Relaxed structures: Si0.90625Ge0.0625Sn0.03125/Ge on Ge(001)

Each layer is strained to the substrate's lattice, and an alloy is one quasirandom cell.

Bulk Si0.90625Ge0.0625Sn0.03125, strained in its (001) plane (2 Ge, 29 Si and 1 Sn atoms), relaxed in r2SCAN+rVV10:
32
Lattice="7.9903 0 0 0 7.9903 0 0 0 10.6926" pbc="T T T"
Si 0.121 3.992 0.581
Si 3.874 3.992 0.579
Si 0.009 0.003 0.676
Si 3.987 0.003 0.674
Si 1.998 0.003 2.011
Si 5.992 -0.001 2.009
Si 1.995 3.991 2.003
Sn 5.995 3.996 1.997
Si 1.995 1.997 3.337
Si 1.995 5.993 3.338
Si 5.996 1.886 3.427
Si 5.996 6.105 3.429
Si 0.019 1.979 4.699
Si 3.978 2.002 4.679
Si 0.015 6.012 4.706
Si 3.982 5.989 4.686
Si 0.021 0.004 6.038
Ge 3.971 0.004 6.038
Si 0.001 3.991 6.009
Si 3.995 3.991 6.007
Si 1.997 3.994 7.346
Si 5.994 3.97 7.331
Si 1.971 0.001 7.372
Si 6.016 0.025 7.355
Si 1.993 1.981 8.665
Si 5.997 2.002 8.692
Si 1.994 6.01 8.665
Ge 5.997 5.987 8.694
Si 0.021 1.986 10.003
Si 3.974 1.982 9.996
Si 0.046 6.004 10.023
Si 3.95 6.008 10.016

A superlattice of the two layers (50 Ge, 44 Si and 2 Sn atoms), relaxed in r2SCAN:
96
Lattice="7.9903 0 0 0 7.9903 0 0 0 32.9889" pbc="T T T"
Si 0.124 3.996 0.593
Si 3.871 3.996 0.605
Si 0.006 7.989 0.715
Si 3.99 7.989 0.716
Si 5.993 -0.001 2.041
Si 1.991 3.998 2.015
Sn 5.999 3.996 2.011
Si 1.998 7.988 2.036
Si 1.994 1.999 3.348
Si 5.997 1.888 3.449
Si 1.994 5.991 3.36
Si 5.997 6.102 3.451
Si 0.021 1.979 4.714
Si 3.976 2.003 4.692
Si 0.015 6.011 4.724
Si 3.981 5.987 4.702
Si 0.002 3.99 6.021
Si 3.993 3.99 6.019
Si 0.022 0.005 6.05
Ge 3.971 0.005 6.05
Si 5.994 3.969 7.337
Si 1.97 0.001 7.382
Si 6.017 0.026 7.364
Si 1.997 3.994 7.354
Si 1.993 1.983 8.67
Si 5.997 2.003 8.695
Si 1.993 6.007 8.67
Ge 5.998 5.986 8.697
Si 0.021 1.989 10.004
Si 3.975 1.983 9.994
Si 0.046 6.002 10.026
Si 3.95 6.008 10.015
Si 0.12 3.991 11.281
Si 3.875 3.991 11.268
Si 0.008 0.004 11.36
Si 3.987 0.004 11.357
Si 1.998 0.006 12.687
Si 5.992 0 12.687
Si 2.001 3.989 12.692
Sn 5.99 3.996 12.697
Si 1.999 1.99 14.021
Si 1.999 6 14.011
Si 5.992 1.873 14.115
Si 5.992 6.118 14.115
Si 0.019 1.97 15.368
Si 3.976 1.969 15.37
Si 0.021 6.02 15.364
Si 3.974 6.022 15.367
Ge 3.996 3.996 16.698
Ge 7.989 3.996 16.697
Ge 0.035 -0.001 16.754
Ge 3.961 -0.001 16.756
Ge 1.997 3.996 18.125
Ge 5.993 3.996 18.125
Ge 5.993 7.989 18.134
Ge 1.997 0 18.195
Ge 5.993 2 19.548
Ge 5.993 5.99 19.549
Ge 1.998 2.013 19.568
Ge 1.998 5.978 19.568
Ge 3.999 2.003 20.972
Ge 7.986 2.004 20.972
Ge 3.999 5.987 20.973
Ge 7.987 5.987 20.973
Ge 0 0 22.382
Ge 3.995 0 22.383
Ge 3.998 3.995 22.391
Ge 7.987 3.995 22.391
Ge 1.998 0 23.801
Ge 5.993 0 23.799
Ge 1.998 3.995 23.802
Ge 5.993 3.995 23.801
Ge 1.997 1.998 25.219
Ge 5.993 2.001 25.211
Ge 1.997 5.992 25.219
Ge 5.993 5.989 25.211
Ge 4.001 2.002 26.629
Ge 7.985 2.002 26.629
Ge 4.001 5.988 26.629
Ge 7.985 5.988 26.63
Ge 4.011 0 28.031
Ge 7.975 0 28.033
Ge 3.998 3.995 28.054
Ge 7.988 3.995 28.055
Ge 1.999 0 29.405
Ge 5.992 0 29.475
Ge 1.998 3.995 29.471
Ge 5.992 3.995 29.48
Ge 1.999 1.961 30.842
Ge 1.999 6.029 30.842
Ge 5.992 1.996 30.9
Ge 5.992 5.994 30.898
Ge 0.028 1.969 32.289
Ge 3.967 1.972 32.294
Ge 0.028 6.021 32.287
Ge 3.968 6.018 32.291
